Relaxed structures: Fd-3m C(100) on I-42m Cu2ZnGeS4(001)

9 cells of C(100) on 2 of Cu2ZnGeS4(001), with [01-1] along [110]; the film is strained by −1.4% and −1.4% in the plane and +0.4% along its normal. The learned potential PET-MAD placed the film on the substrate, for up to three pairs of terminations. DFT then relaxed up to 6 Å on each side of the interface, with the rest of the substrate held and the rest of the film rigid, and the same atoms of each slab alone.

The strained slab of Fd-3m C(100) alone (C144H18), relaxed in r2SCAN+rVV10:
162
Lattice="5.2623 5.2623 0 -5.2623 5.2623 0 0 0 28" pbc="T T F"
C -2.622 3.434 6.806
C -0.873 5.184 6.805
C 1.233 6.589 6.812
C -0.321 1.124 6.999
C 1.436 2.882 6.997
C 3.197 4.624 7.025
C -4.601 5.409 7.022
C -2.85 7.161 7.021
C -1.083 8.909 6.994
C -1.562 4.124 7.587
C 0.183 5.886 7.577
C 1.936 7.64 7.576
C 0.241 2.32 7.708
C 2.001 4.07 7.713
C 3.755 5.819 7.715
C -3.407 5.967 7.714
C -1.649 7.715 7.705
C 0.111 9.469 7.707
C -0.687 3.246 8.525
C 1.083 4.989 8.533
C -2.492 5.053 8.539
C 2.832 6.739 8.531
C -0.731 6.79 8.523
C 1.034 8.55 8.527
C 2.809 3.261 8.749
C 1.046 1.514 8.751
C 4.565 5.011 8.751
C -1.569 2.376 9.443
C -3.337 4.143 9.448
C 0.179 4.13 9.444
C -1.583 5.9 9.447
C 1.941 5.881 9.449
C 0.177 7.642 9.436
C 0.175 0.631 9.583
C 1.929 2.387 9.581
C 3.687 4.136 9.584
C -0.71 1.513 10.406
C -2.451 3.256 10.353
C 1.046 3.271 10.405
C -4.202 5.009 10.405
C -0.7 5.014 10.354
C 2.801 5.021 10.408
C -2.45 6.762 10.405
C 1.056 6.766 10.354
C -0.689 8.511 10.401
C 0.177 2.383 11.28
C -1.577 4.137 11.28
C 1.931 4.137 11.28
C -3.331 5.891 11.28
C 0.177 5.891 11.28
C 3.685 5.891 11.28
C -1.577 7.645 11.28
C 1.931 7.645 11.28
C 0.177 9.399 11.28
C 1.054 1.506 12.173
C -0.7 3.26 12.173
C 2.808 3.26 12.173
C -2.454 5.014 12.173
C 1.054 5.014 12.173
C 4.562 5.014 12.173
C -0.7 6.768 12.173
C 2.808 6.768 12.173
C 1.054 8.522 12.173
C 0.177 0.629 13.066
C -1.577 2.383 13.066
C 1.931 2.383 13.066
C -3.331 4.137 13.066
C 0.177 4.137 13.066
C 3.685 4.137 13.066
C -1.577 5.891 13.066
C 1.931 5.891 13.066
C 0.177 7.645 13.066
C -0.7 1.506 13.959
C -2.454 3.26 13.959
C 1.054 3.26 13.959
C -4.208 5.014 13.959
C -0.7 5.014 13.959
C 2.808 5.014 13.959
C -2.454 6.768 13.959
C 1.054 6.768 13.959
C -0.7 8.522 13.959
C 0.177 2.383 14.852
C -1.577 4.137 14.852
C 1.931 4.137 14.852
C -3.331 5.891 14.852
C 0.177 5.891 14.852
C 3.685 5.891 14.852
C -1.577 7.645 14.852
C 1.931 7.645 14.852
C 0.177 9.399 14.852
C 1.054 1.506 15.745
C -0.7 3.26 15.745
C 2.808 3.26 15.745
C -2.454 5.014 15.745
C 1.054 5.014 15.745
C 4.562 5.014 15.745
C -0.7 6.768 15.745
C 2.808 6.768 15.745
C 1.054 8.522 15.745
C 0.177 0.629 16.634
C -1.577 2.383 16.634
C 1.931 2.383 16.634
C -3.331 4.137 16.634
C 0.177 4.137 16.634
C 3.685 4.137 16.634
C -1.577 5.891 16.634
C 1.931 5.891 16.634
C 0.177 7.645 16.634
C -0.7 1.506 17.526
C -2.454 3.26 17.526
C 1.054 3.26 17.526
C -4.208 5.014 17.526
C -0.7 5.014 17.526
C 2.808 5.014 17.526
C -2.454 6.768 17.526
C 1.054 6.768 17.526
C -0.7 8.522 17.526
C 0.176 2.385 18.412
C -1.578 4.139 18.412
C 1.93 4.139 18.412
C -3.332 5.893 18.412
C 0.176 5.893 18.412
C 3.684 5.893 18.412
C -1.578 7.647 18.412
C 1.93 7.647 18.412
C 0.176 9.401 18.412
C 1.051 1.51 19.314
C -0.703 3.264 19.314
C 2.805 3.264 19.314
C -2.457 5.018 19.314
C 1.051 5.018 19.314
C 4.559 5.018 19.314
C -0.703 6.772 19.314
C 2.805 6.772 19.314
C 1.051 8.527 19.314
C 0.282 0.524 20.151
C -1.472 2.279 20.151
C 2.036 2.279 20.151
C -3.227 4.033 20.151
C 0.282 4.033 20.151
C 3.79 4.033 20.151
C -1.472 5.787 20.151
C 2.036 5.787 20.151
C 0.282 7.541 20.151
H -0.758 1.568 20.392
H -2.512 3.322 20.392
H 0.996 3.322 20.392
H -4.266 5.077 20.392
H -0.758 5.077 20.392
H 2.75 5.077 20.392
H -2.512 6.831 20.392
H 0.996 6.831 20.392
H -0.758 8.585 20.392
H 0.018 0.788 21.178
H -1.736 2.542 21.178
H 1.772 2.542 21.178
H -3.49 4.296 21.178
H 0.018 4.296 21.178
H 3.526 4.296 21.178
H -1.736 6.05 21.178
H 1.772 6.05 21.178
H 0.018 7.804 21.178
